Relaxed surfaces of Li2GeSe2O (Cmc21)

Miller indices refer to the conventional cell with roughly a = 11.9 Å, b = 6.7 Å, c = 5.5 Å. A slab's termination, or an adsorbate's site, needn't be the most stable one. Unless it was free, the lattice is the bulk crystal's, which may come from another functional.

A (100) slab (4 Ge, 8 Li, 4 O and 8 Se atoms), relaxed in r2SCAN:
24
Lattice="5.2587 0 0 0 6.4422 0 0 0 24.9246" pbc="T T F"
Se 0.48 1.787 7.014
Se 3.11 4.655 7.014
Li 3.054 1.985 7.448
Li 0.425 4.458 7.448
O 3.432 0.783 9.095
Ge 0.043 0.9 9.063
Ge 2.672 5.542 9.063
O 0.803 5.659 9.095
Li 3.117 1.93 10.871
Li 0.487 4.512 10.871
Se 0.539 1.823 11.089
Se 3.168 4.619 11.089
Se 3.168 1.398 13.835
Se 0.539 5.044 13.835
Li 0.487 1.291 14.054
Li 3.117 5.151 14.054
O 0.803 2.438 15.83
O 3.432 4.004 15.83
Ge 2.672 2.321 15.861
Ge 0.043 4.121 15.861
Li 0.425 1.237 17.477
Li 3.054 5.206 17.477
Se 3.11 1.434 17.91
Se 0.48 5.008 17.91
